Relaxed surfaces of Si2GeO6 (Pnma)

Miller indices refer to the conventional cell with roughly a = 25.9 Å, b = 2.7 Å, c = 4.3 Å. A slab's termination, or an adsorbate's site, needn't be the most stable one. Unless it was free, the lattice is the bulk crystal's, which may come from another functional.

A (100) slab (4 Ge, 24 O and 8 Si atoms), relaxed in r2SCAN+rVV10 with the first 23 atoms held:
36
Lattice="2.7386 0 0 0 4.2971 0 0 0 39.3228" pbc="T T F"
Ge 0.685 2.232 11.959
O 2.054 1.349 12.827
O 0.685 3.558 13.321
Si 2.054 0.12 14.088
O 0.685 0.907 14.94
O 2.054 3.391 15.566
Si 0.685 4.177 16.419
O 2.054 0.74 17.185
O 0.685 2.948 17.679
Ge 2.054 2.065 18.547
O 0.685 1.211 19.433
O 2.054 3.444 19.89
Si 0.685 4.225 20.704
O 2.054 0.758 21.513
O 0.685 2.906 21.934
Si 2.054 2.076 22.743
O 0.685 1.295 23.556
O 2.054 3.359 24.014
Ge 0.685 4.213 24.9
O 2.054 0.799 25.768
O 0.685 2.888 26.262
Si 2.054 2.029 27.028
O 0.685 1.242 27.881
O 2.054 2.769 6.875
Si 0.685 2.318 7.772
O 2.054 1.271 8.523
O 0.685 3.501 9.015
Si 2.054 0.077 9.803
O 0.685 0.852 10.615
O 2.054 3.086 11.078
O 2.054 3.044 28.526
Si 0.685 2.25 29.367
O 2.054 1.332 30.084
O 0.685 3.35 30.706
Ge 2.054 0.147 31.481
O 0.685 0.662 32.485

A (501) slab (16 Ge, 96 O and 32 Si atoms), relaxed in r2SCAN+rVV10:
144
Lattice="2.7386 0 0 0 33.6368 0 0 0 27.4248" pbc="T T F"
O 0.685 17.434 6.793
O 2.054 3.716 6.898
O 0.685 23.541 7.493
O 2.054 9.648 7.781
Si 2.054 17.383 7.767
O 0.685 32.987 7.771
O 0.685 1.584 7.865
O 0.685 29.532 7.935
Si 2.054 0.49 8.041
Ge 0.685 3.613 7.997
O 2.054 19.231 8.043
O 2.054 15.582 8.164
O 0.685 5.58 8.323
O 2.054 21.562 8.336
Ge 0.685 20.35 8.509
Si 2.054 23.415 8.462
O 0.685 7.734 8.67
Si 2.054 6.617 8.764
Si 0.685 9.576 8.75
O 2.054 25.242 8.818
O 0.685 11.406 8.942
O 2.054 27.419 8.913
Ge 2.054 29.396 9.028
O 0.685 17.291 9.13
Si 0.685 26.321 9.148
O 0.685 13.734 9.158
Si 0.685 15.595 9.294
O 2.054 3.453 9.357
Ge 2.054 12.539 9.357
O 2.054 31.361 9.369
O 2.054 0.009 9.649
Si 0.685 32.391 9.58
O 0.685 23.267 9.762
O 2.054 9.48 10.083
O 0.685 20.19 10.313
O 2.054 6.387 10.422
O 0.685 29.248 10.399
O 2.054 15.431 10.487
O 0.685 26.283 10.833
O 0.685 2.085 11.037
Si 2.054 3.248 11.083
O 2.054 12.331 11.143
O 0.685 4.389 11.341
O 0.685 32.284 11.306
Si 2.054 20.181 11.498
O 2.054 18.4 11.603
O 2.054 21.916 11.592
Ge 0.685 23.172 11.6
Ge 0.685 6.244 11.681
O 0.685 8.147 11.784
Si 2.054 9.305 11.818
O 2.054 24.414 11.775
O 0.685 10.447 12.036
Si 2.054 26.176 12.025
O 2.054 27.967 12.132
Si 0.685 29.132 12.129
Si 0.685 12.217 12.316
O 0.685 14.013 12.334
O 2.054 30.263 12.298
Ge 2.054 15.256 12.356
O 0.685 16.466 12.531
Ge 2.054 32.158 12.549
O 2.054 0.449 12.633
O 0.685 20.022 12.618
Si 0.685 1.592 12.766
O 2.054 2.745 12.838
Si 0.685 18.216 12.755
O 2.054 6.109 12.875
O 0.685 26.077 13.115
O 2.054 12.145 13.417
O 0.685 23.019 13.535
O 2.054 9.105 13.665
O 0.685 32.067 13.76
O 2.054 18.153 13.89
O 0.685 29.026 14.008
O 2.054 15.095 14.31
O 0.685 1.426 14.55
O 0.685 4.791 14.587
Si 2.054 5.943 14.659
Si 2.054 22.956 14.67
O 0.685 7.086 14.792
O 2.054 21.15 14.807
Ge 0.685 9.013 14.876
O 2.054 24.706 14.894
O 0.685 10.909 15.127
Ge 0.685 25.916 15.068
O 2.054 27.159 15.09
Si 2.054 28.955 15.108
Si 2.054 12.04 15.295
O 0.685 13.205 15.293
Si 0.685 14.996 15.4
O 2.054 30.725 15.389
O 0.685 16.758 15.65
Si 0.685 31.867 15.607
O 2.054 33.025 15.641
Ge 2.054 1.291 15.744
Ge 2.054 18 15.824
O 0.685 19.255 15.833
O 0.685 22.772 15.821
Si 0.685 20.991 15.927
O 2.054 3.147 16.083
O 2.054 8.888 16.119
Si 0.685 4.287 16.342
O 0.685 28.841 16.282
O 2.054 5.45 16.387
O 2.054 14.889 16.592
O 0.685 25.741 16.938
O 0.685 1.148 17.003
O 2.054 11.924 17.026
O 2.054 20.982 17.112
O 0.685 31.692 17.341
O 2.054 17.905 17.663
O 0.685 7.526 17.776
Si 2.054 8.781 17.845
O 0.685 4.082 18.067
O 0.685 9.811 18.056
Si 2.054 25.577 18.131
Ge 0.685 28.633 18.067
Si 2.054 14.851 18.277
O 2.054 23.881 18.295
O 2.054 27.438 18.267
Ge 0.685 11.776 18.397
O 0.685 13.753 18.512
O 2.054 29.766 18.483
O 0.685 15.93 18.607
Si 0.685 0.918 18.661
Si 2.054 31.596 18.674
O 2.054 33.438 18.755
Ge 2.054 20.822 18.916
Si 0.685 17.757 18.963
O 2.054 1.955 19.102
O 0.685 19.61 19.089
O 0.685 25.59 19.261
Ge 2.054 3.922 19.428
Si 0.685 7.045 19.383
O 0.685 21.941 19.381
O 2.054 11.64 19.49
O 2.054 5.951 19.56
O 0.685 31.524 19.643
O 2.054 8.185 19.654
Si 0.685 23.789 19.658
O 2.054 17.63 19.932
O 0.685 3.819 20.527
O 2.054 23.738 20.632

A (301) slab (12 Ge, 72 O and 24 Si atoms), relaxed in r2SCAN+rVV10:
108
Lattice="2.7386 0 0 0 28.9135 0 0 0 27.2549" pbc="T T F"
O 0.685 22.184 6.723
O 2.054 26.298 7.087
Si 2.054 23.045 7.306
O 0.685 24.226 7.59
Si 0.685 25.983 7.995
O 0.685 5.314 8.128
O 0.685 14.312 8.335
O 0.685 27.778 8.61
O 0.685 18.143 8.836
O 2.054 3.16 8.957
O 2.054 22.46 8.957
Si 2.054 4.992 9.054
O 2.054 25.65 9.314
Ge 2.054 28.799 9.259
O 0.685 1.095 9.376
Si 2.054 19.179 9.35
Ge 2.054 14.309 9.459
O 0.685 20.294 9.46
O 2.054 6.739 9.796
O 2.054 16.178 9.999
Si 0.685 2.861 10.059
Ge 0.685 22.222 10.149
O 0.685 4.554 10.339
O 0.685 11.095 10.359
Ge 0.685 7.736 10.478
Si 0.685 17.149 10.51
O 2.054 8.962 10.59
O 0.685 13.94 10.705
O 0.685 23.979 10.678
O 2.054 18.341 10.811
Si 2.054 25.135 10.939
O 2.054 28.202 10.971
O 2.054 2.387 11.151
Si 2.054 10.694 11.281
O 2.054 21.709 11.278
O 0.685 26.153 11.429
O 2.054 12.344 12.112
O 0.685 16.684 12.149
Si 0.685 27.855 12.076
O 0.685 7.201 12.209
Si 0.685 13.389 12.396
O 0.685 10.184 12.463
O 0.685 0.62 12.591
O 2.054 14.524 12.738
O 0.685 20.067 12.675
O 2.054 24.449 12.719
O 2.054 5.121 12.903
Ge 2.054 1.813 12.994
Si 2.054 21.201 12.995
O 2.054 27.462 13.115
O 0.685 3.016 13.313
Si 2.054 6.866 13.337
Ge 2.054 16.26 13.377
O 0.685 22.265 13.383
Si 0.685 4.63 13.918
O 2.054 8.48 13.942
O 2.054 18.144 13.872
Ge 0.685 24.149 13.878
O 0.685 12.946 14.14
Ge 0.685 9.683 14.261
Si 0.685 19.208 14.26
O 0.685 6.374 14.352
O 0.685 15.96 14.536
O 0.685 25.885 14.517
O 2.054 20.342 14.58
O 2.054 10.875 14.664
O 2.054 1.311 14.792
Si 2.054 27.02 14.859
O 2.054 4.294 15.046
O 2.054 23.725 15.106
O 0.685 28.065 15.143
Si 2.054 12.554 15.179
O 2.054 14.256 15.826
Si 0.685 0.802 15.974
O 0.685 18.7 15.976
O 0.685 9.108 16.104
O 0.685 12.207 16.284
Si 0.685 15.274 16.315
O 0.685 22.068 16.443
O 2.054 26.469 16.55
O 2.054 16.43 16.577
O 0.685 2.534 16.665
Si 2.054 23.26 16.745
Ge 2.054 3.76 16.777
O 2.054 0.401 16.896
O 2.054 6.941 16.916
Ge 2.054 18.187 17.106
Si 2.054 8.634 17.196
O 0.685 24.231 17.256
O 0.685 4.756 17.459
O 2.054 20.115 17.794
Ge 0.685 26.1 17.795
O 2.054 10.4 17.878
O 0.685 14.759 17.941
Si 0.685 21.23 17.905
Ge 0.685 11.61 17.996
Si 0.685 6.504 18.201
O 0.685 8.335 18.298
O 0.685 17.949 18.298
O 2.054 22.266 18.419
O 2.054 12.631 18.645
O 2.054 26.097 18.92
O 2.054 6.181 19.127
Si 2.054 14.426 19.259
O 2.054 16.183 19.665
Si 0.685 17.364 19.949
O 0.685 14.111 20.168
O 2.054 18.225 20.532

A (100) slab (4 Ge, 24 O and 8 Si atoms), relaxed in r2SCAN+rVV10:
36
Lattice="2.7386 0 0 0 4.2971 0 0 0 39.1548" pbc="T T F"
O 2.054 3.617 6.91
Si 0.685 4.103 7.796
O 2.054 0.85 8.517
O 0.685 2.998 9.099
Ge 2.054 2.063 9.935
O 0.685 1.209 10.815
O 2.054 3.439 11.284
Si 0.685 4.223 12.093
O 2.054 0.76 12.9
O 0.685 2.908 13.327
Si 2.054 2.075 14.133
O 0.685 1.293 14.946
O 2.054 3.358 15.406
Ge 0.685 4.211 16.288
O 2.054 0.798 17.153
O 0.685 2.888 17.647
Si 2.054 2.027 18.412
O 0.685 1.243 19.265
O 2.054 3.054 19.889
Si 0.685 2.27 20.743
O 2.054 1.409 21.508
O 0.685 3.499 22.001
Ge 2.054 0.086 22.866
O 0.685 0.939 23.749
O 2.054 3.004 24.209
Si 0.685 2.222 25.021
O 2.054 1.389 25.828
O 0.685 3.537 26.255
Si 2.054 0.074 27.062
O 0.685 0.858 27.871
O 2.054 3.088 28.34
Ge 0.685 2.234 29.22
O 2.054 1.3 30.056
O 0.685 3.447 30.638
Si 2.054 0.194 31.359
O 0.685 0.68 32.245

A (100) slab (8 Ge, 48 O and 16 Si atoms), relaxed in r2SCAN+rVV10 with the first 38 atoms held:
72
Lattice="2.7386 0 0 0 4.2971 0 0 0 65.0353" pbc="T T F"
O 0.685 1.242 19.264
O 2.054 3.055 19.89
Si 0.685 2.268 20.743
O 2.054 1.409 21.509
O 0.685 3.498 22.003
Ge 2.054 0.084 22.871
O 0.685 0.938 23.757
O 2.054 3.002 24.214
Si 0.685 2.221 25.028
O 2.054 1.391 25.837
O 0.685 3.539 26.258
Si 2.054 0.072 27.067
O 0.685 0.853 27.881
O 2.054 3.087 28.338
Ge 0.685 2.232 29.224
O 2.054 1.349 30.092
O 0.685 3.558 30.586
Si 2.054 0.12 31.352
O 0.685 0.907 32.205
O 2.054 3.391 32.831
Si 0.685 4.177 33.683
O 2.054 0.74 34.45
O 0.685 2.948 34.944
Ge 2.054 2.065 35.812
O 0.685 1.211 36.697
O 2.054 3.444 37.155
Si 0.685 4.225 37.968
O 2.054 0.758 38.777
O 0.685 2.906 39.198
Si 2.054 2.076 40.007
O 0.685 1.295 40.821
O 2.054 3.359 41.279
Ge 0.685 4.213 42.164
O 2.054 0.799 43.032
O 0.685 2.888 43.526
Si 2.054 2.029 44.292
O 0.685 1.242 45.145
O 2.054 3.055 45.771
O 2.054 3.617 6.91
Si 0.685 4.103 7.796
O 2.054 0.85 8.517
O 0.685 2.998 9.099
Ge 2.054 2.063 9.935
O 0.685 1.209 10.815
O 2.054 3.439 11.284
Si 0.685 4.223 12.093
O 2.054 0.76 12.9
O 0.685 2.908 13.327
Si 2.054 2.075 14.133
O 0.685 1.293 14.946
O 2.054 3.358 15.406
Ge 0.685 4.211 16.288
O 2.054 0.798 17.153
O 0.685 2.888 17.647
Si 2.054 2.027 18.412
Si 0.685 2.27 46.623
O 2.054 1.409 47.388
O 0.685 3.499 47.882
Ge 2.054 0.086 48.747
O 0.685 0.939 49.63
O 2.054 3.004 50.089
Si 0.685 2.222 50.902
O 2.054 1.389 51.709
O 0.685 3.537 52.136
Si 2.054 0.074 52.942
O 0.685 0.858 53.751
O 2.054 3.088 54.221
Ge 0.685 2.234 55.101
O 2.054 1.3 55.936
O 0.685 3.447 56.518
Si 2.054 0.194 57.239
O 0.685 0.68 58.125

A (100) slab (8 Ge, 48 O and 16 Si atoms), relaxed in r2SCAN+rVV10 with the first 38 atoms held:
72
Lattice="2.7386 0 0 0 4.2971 0 0 0 65.2034" pbc="T T F"
O 0.685 1.211 19.433
O 2.054 3.444 19.89
Si 0.685 4.225 20.704
O 2.054 0.758 21.513
O 0.685 2.906 21.934
Si 2.054 2.076 22.743
O 0.685 1.295 23.556
O 2.054 3.359 24.014
Ge 0.685 4.213 24.9
O 2.054 0.799 25.768
O 0.685 2.888 26.262
Si 2.054 2.029 27.028
O 0.685 1.242 27.881
O 2.054 3.055 28.506
Si 0.685 2.268 29.359
O 2.054 1.409 30.125
O 0.685 3.498 30.619
Ge 2.054 0.084 31.487
O 0.685 0.938 32.373
O 2.054 3.002 32.831
Si 0.685 2.221 33.644
O 2.054 1.391 34.453
O 0.685 3.539 34.874
Si 2.054 0.072 35.683
O 0.685 0.853 36.497
O 2.054 3.087 36.954
Ge 0.685 2.232 37.84
O 2.054 1.349 38.708
O 0.685 3.558 39.202
Si 2.054 0.12 39.968
O 0.685 0.907 40.821
O 2.054 3.391 41.447
Si 0.685 4.177 42.299
O 2.054 0.74 43.066
O 0.685 2.948 43.56
Ge 2.054 2.065 44.428
O 0.685 1.211 45.313
O 2.054 3.444 45.771
O 2.054 2.785 6.888
Si 0.685 2.331 7.784
O 2.054 1.284 8.534
O 0.685 3.513 9.028
Si 2.054 0.089 9.814
O 0.685 0.866 10.626
O 2.054 3.1 11.091
Ge 0.685 2.245 11.972
O 2.054 1.36 12.837
O 0.685 3.566 13.331
Si 2.054 0.129 14.096
O 0.685 0.913 14.95
O 2.054 3.396 15.572
Si 0.685 4.179 16.426
O 2.054 0.741 17.192
O 0.685 2.947 17.684
Ge 2.054 2.064 18.55
Si 0.685 4.226 46.584
O 2.054 0.76 47.392
O 0.685 2.909 47.816
Si 2.054 2.076 48.623
O 0.685 1.293 49.434
O 2.054 3.357 49.901
Ge 0.685 4.215 50.779
O 2.054 0.81 51.634
O 0.685 2.902 52.152
Si 2.054 2.028 52.905
O 0.685 1.229 53.739
O 2.054 3.021 54.414
Si 0.685 2.216 55.244
O 2.054 1.291 55.952
O 0.685 3.308 56.59
Ge 2.054 0.111 57.356
O 0.685 0.636 58.356
